Relaxed surfaces of ZrNiSn (Pnma)

Miller indices refer to the conventional cell with roughly a = 6.8 Å, b = 4.2 Å, c = 7.5 Å. A slab's termination, or an adsorbate's site, needn't be the most stable one. Unless it was free, the lattice is the bulk crystal's, which may come from another functional.

A (100) slab (8 Ni, 8 Sn and 8 Zr atoms, net moment 2.2 μB), relaxed in r2SCAN:
24
Lattice="4.2566 0 0 0 7.5676 0 0 0 28.2423" pbc="T T F"
Zr 3.192 5.887 7.82
Sn 3.192 0.988 8.622
Sn 1.064 4.318 9.008
Ni 1.064 7.008 9.199
Ni 3.192 3.244 9.782
Zr 1.064 1.703 10.677
Zr 3.192 5.933 10.691
Ni 1.064 4.383 11.768
Sn 3.192 3.1 12.346
Sn 1.064 6.902 12.53
Ni 3.192 0.615 13.057
Zr 1.064 2.087 14.135
Zr 3.192 5.481 14.107
Ni 1.064 6.952 15.185
Sn 3.192 0.666 15.713
Sn 1.064 4.468 15.896
Ni 3.192 3.185 16.475
Zr 1.064 1.634 17.551
Zr 3.192 5.865 17.565
Ni 1.064 4.324 18.46
Ni 3.192 0.56 19.044
Sn 3.192 3.25 19.235
Sn 1.064 6.58 19.621
Zr 1.064 1.681 20.422

A (201) slab (16 Ni, 16 Sn and 16 Zr atoms, net moment 4.7 μB), relaxed in r2SCAN:
48
Lattice="4.2566 0 0 0 16.545 0 0 0 27.2521" pbc="T T F"
Sn 1.064 15.363 7.742
Ni 3.192 0.086 8.342
Zr 1.064 1.872 8.488
Sn 3.192 11.701 8.492
Zr 1.064 9.743 8.588
Sn 1.064 4.903 8.886
Ni 1.064 13.014 8.868
Ni 3.192 3.611 9.554
Zr 3.192 6.788 9.822
Zr 3.192 14.472 9.805
Ni 1.064 16.46 10.215
Ni 3.192 9.601 10.29
Sn 3.192 1.232 10.53
Zr 1.064 11.59 10.943
Sn 1.064 8.483 11.236
Ni 1.064 5.938 11.348
Zr 1.064 2.956 11.482
Sn 1.064 14.531 11.955
Sn 3.192 4.828 12.138
Ni 3.192 13.306 12.7
Sn 3.192 10.742 12.912
Zr 3.192 16.331 13.045
Zr 3.192 7.582 13.071
Ni 3.192 2.683 13.564
Ni 1.064 9.638 13.688
Zr 1.064 4.739 14.181
Zr 1.064 12.535 14.207
Sn 1.064 1.58 14.34
Ni 1.064 15.561 14.552
Sn 1.064 7.494 15.114
Sn 3.192 14.336 15.297
Zr 3.192 9.365 15.77
Ni 3.192 6.384 15.904
Sn 3.192 3.839 16.016
Zr 3.192 0.732 16.309
Sn 1.064 11.09 16.722
Ni 1.064 2.72 16.962
Ni 3.192 12.407 17.037
Zr 1.064 5.534 17.43
Zr 1.064 14.395 17.447
Ni 1.064 8.711 17.698
Sn 3.192 7.419 18.366
Ni 3.192 15.852 18.384
Zr 3.192 2.579 18.664
Sn 1.064 0.621 18.76
Zr 3.192 10.449 18.764
Ni 1.064 12.235 18.91
Sn 3.192 13.504 19.51
